Relaxed point defects in Cu2ZnSnSe2S2 (C2)

Each is one defect in a periodic cell, named by the atoms that it adds and removes. Nearby atoms may have rearranged, and its site needn't be the most stable one. Unless it was free, the lattice is the bulk crystal's, which may come from another functional.

One Sn vacancy (Cu12S12Se12Sn5Zn6, charge -2, atomic moments summing to 1.7 μB), relaxed in r2SCAN:
47
Lattice="-3.763 8.3043 -4.9597 3.763 8.3043 4.9597 4.9081 0 -9.9557" pbc="T T T"
S 1.826 9.705 -13.035
Cu 2.473 11.075 -11.421
Cu 2.344 5.617 -11.296
Se 0.566 7.034 -10.661
Zn 4.852 8.242 -9.969
Zn 4.765 13.897 -9.908
Zn 4.904 2.594 -9.836
Se 2.947 4.126 -9.446
Se 2.909 9.661 -9.427
Cu 1.05 8.207 -8.674
S 5.607 6.993 -8.103
S -0.586 9.739 -8.087
S 5.617 12.53 -8.113
Sn 3.683 5.585 -7.47
Sn 3.683 11.134 -7.47
S 1.758 6.991 -6.836
S 1.748 12.53 -6.826
Cu 0.021 5.556 -6.351
Cu 0.041 11.102 -6.357
Cu 6.313 8.206 -6.262
Se 4.419 4.126 -5.493
Se -1.809 6.894 -5.491
Se 4.457 9.663 -5.511
Zn 2.46 2.596 -5.105
Zn 2.513 8.243 -4.973
Zn 2.599 13.899 -5.033
Se 0.531 4.102 -4.454
Se 0.533 9.642 -4.446
Se 6.799 7.033 -4.277
Cu 5.019 5.618 -3.643
Cu -1.375 8.379 -3.558
Cu 4.892 11.077 -3.516
S 3.196 6.962 -3.112
S 3.163 12.536 -3.148
Sn 1.229 0.073 -2.492
Sn 1.229 5.594 -2.491
Sn 1.229 11.165 -2.492
S -0.74 6.96 -1.873
S 5.538 9.704 -1.904
S -0.706 12.534 -1.836
Cu 3.832 8.379 -1.423
Se 1.926 4.101 -0.529
Se 1.924 9.642 -0.536
Se 4.265 6.894 0.509
Cu 2.434 5.556 1.368
Cu 2.418 11.102 1.374
S 3.042 9.737 3.103

One Sn vacancy (Cu12S12Se12Sn5Zn6, charge -1, atomic moments summing to 2.5 μB), relaxed in r2SCAN:
47
Lattice="-3.763 8.3043 -4.9597 3.763 8.3043 4.9597 4.9081 0 -9.9557" pbc="T T T"
S 1.805 9.693 -13.036
Cu 2.477 11.068 -11.44
Cu 2.396 5.602 -11.302
Se 0.597 6.972 -10.634
Zn 4.866 8.252 -9.957
Zn 4.806 13.896 -9.925
Zn 4.906 2.604 -9.837
Se 2.927 4.128 -9.429
Se 2.913 9.665 -9.431
Cu 1.038 8.2 -8.688
S 5.617 6.997 -8.096
S -0.586 9.747 -8.09
S 5.612 12.529 -8.118
Sn 3.682 5.605 -7.47
Sn 3.682 11.137 -7.47
S 1.748 6.996 -6.843
S 1.754 12.531 -6.82
Cu 0.047 11.103 -6.359
Cu 0.022 5.555 -6.348
Cu 6.325 8.201 -6.25
Se 4.438 4.129 -5.511
Se -1.8 6.905 -5.485
Se 4.45 9.665 -5.508
Zn 2.46 2.606 -5.103
Zn 2.498 8.25 -4.983
Zn 2.557 13.897 -5.011
Se 0.527 4.102 -4.457
Se 0.523 9.659 -4.444
Se 6.767 6.973 -4.304
Cu 4.97 5.602 -3.638
Cu -1.373 8.392 -3.552
Cu 4.888 11.069 -3.499
S 3.17 6.967 -3.115
S 3.164 12.541 -3.146
Sn 1.229 0.082 -2.492
Sn 1.229 5.576 -2.492
Sn 1.228 11.172 -2.493
S -0.712 6.967 -1.869
S 5.56 9.694 -1.902
S -0.707 12.541 -1.837
Cu 3.83 8.392 -1.431
Se 1.93 4.101 -0.527
Se 1.934 9.659 -0.54
Se 4.255 6.906 0.502
Cu 2.434 5.555 1.364
Cu 2.411 11.102 1.375
S 3.042 9.745 3.107

Cu in place of one Se atom (Cu13S12Se11Sn6Zn6, charge -2, atomic moments summing to 0.7 μB), relaxed in r2SCAN:
48
Lattice="-3.763 8.3043 -4.9597 3.763 8.3043 4.9597 4.9081 0 -9.9557" pbc="T T T"
S 1.816 9.852 -13.068
Cu 2.388 5.641 -11.387
Cu 2.694 10.96 -11.379
Se 0.604 7.002 -10.534
Zn 4.86 2.736 -9.957
Zn 4.825 8.286 -10
Zn 4.847 13.663 -10.01
Se 2.939 4.171 -9.513
Se 2.874 9.725 -9.384
Cu 1.068 8.284 -8.532
S 5.541 6.996 -8.255
S -0.594 9.78 -8.086
S 5.669 12.508 -8.134
Sn 3.725 11.166 -7.424
Sn 3.765 5.379 -7.344
S 1.778 6.921 -6.854
S 1.766 12.473 -6.643
Cu 6.181 8.176 -6.394
Cu 0.004 5.587 -6.276
Cu -0.012 11.071 -6.322
Se -1.909 6.879 -5.452
Se 4.449 9.638 -5.478
Cu 4.815 4.301 -5.315
Zn 2.494 8.188 -5.063
Zn 2.825 2.94 -5.024
Se 6.323 6.147 -4.971
Zn 2.555 13.882 -4.901
Se 0.53 9.581 -4.487
Se 0.6 4.125 -4.417
Cu -1.423 8.41 -3.597
Cu 4.95 11.124 -3.562
Cu 4.874 5.667 -3.159
S 3.144 7.053 -3.067
S 3.206 12.552 -3.093
Sn 7.176 8.358 -2.797
Sn 1.317 11.092 -2.579
Sn 1.241 0.1 -2.483
Sn 1.178 5.656 -2.476
S -0.619 12.458 -2.007
S -0.773 7.039 -1.902
S 5.477 9.964 -1.699
Cu 3.836 8.434 -1.345
Se 1.932 4.141 -0.558
Se 1.905 9.685 -0.526
Se 4.282 6.915 0.522
Cu 2.405 5.609 1.332
Cu 2.522 11.082 1.403
S 2.995 9.668 3.145

Cu in place of one Se atom (Cu13S12Se11Sn6Zn6, charge -4, atomic moments summing to 0.8 μB), loosely relaxed in r2SCAN:
48
Lattice="-3.763 8.3043 -4.9597 3.763 8.3043 4.9597 4.9081 0 -9.9557" pbc="T T T"
S 1.774 9.837 -13.102
Cu 2.386 5.652 -11.415
Cu 2.688 10.915 -11.406
Se 0.585 7.004 -10.559
Zn 4.783 2.739 -9.967
Zn 4.806 8.326 -9.997
Se 2.873 4.168 -9.538
Se 2.905 9.714 -9.394
Cu 1.095 8.307 -8.545
S 5.598 7.058 -8.292
S 5.854 12.578 -8.231
S -0.576 9.783 -8.073
Sn 3.841 5.377 -7.363
Sn 3.768 11.256 -7.348
S 1.774 6.904 -6.875
S 1.604 12.542 -6.572
Cu 6.188 8.144 -6.361
Cu 0.009 5.573 -6.266
Cu -0.07 11.061 -6.285
Se -1.91 6.852 -5.456
Se 4.461 9.522 -5.363
Cu 4.881 4.281 -5.307
Zn 2.482 8.165 -5.086
Zn 2.953 2.973 -4.982
Se 6.376 6.122 -4.934
Zn 2.516 13.9 -4.932
Se 0.505 9.552 -4.482
Se 0.668 4.113 -4.421
Cu -1.459 8.39 -3.599
Cu 4.916 11.096 -3.534
Cu 4.815 5.646 -3.201
S 3.115 7.063 -3.065
S 3.207 12.579 -3.108
Sn 7.091 8.374 -2.794
Sn 1.328 11.094 -2.605
Sn 1.258 0.121 -2.456
Sn 1.163 5.657 -2.48
S -0.638 12.431 -2.038
S -0.768 7.059 -1.887
S 5.475 10.004 -1.626
Cu 3.838 8.439 -1.353
Se 1.904 9.686 -0.553
Se 1.857 4.131 -0.543
Zn -0.03 13.606 -0.078
Se 4.279 6.94 0.541
Cu 2.41 5.608 1.328
Cu 2.587 11.049 1.364
S 2.975 9.665 3.145
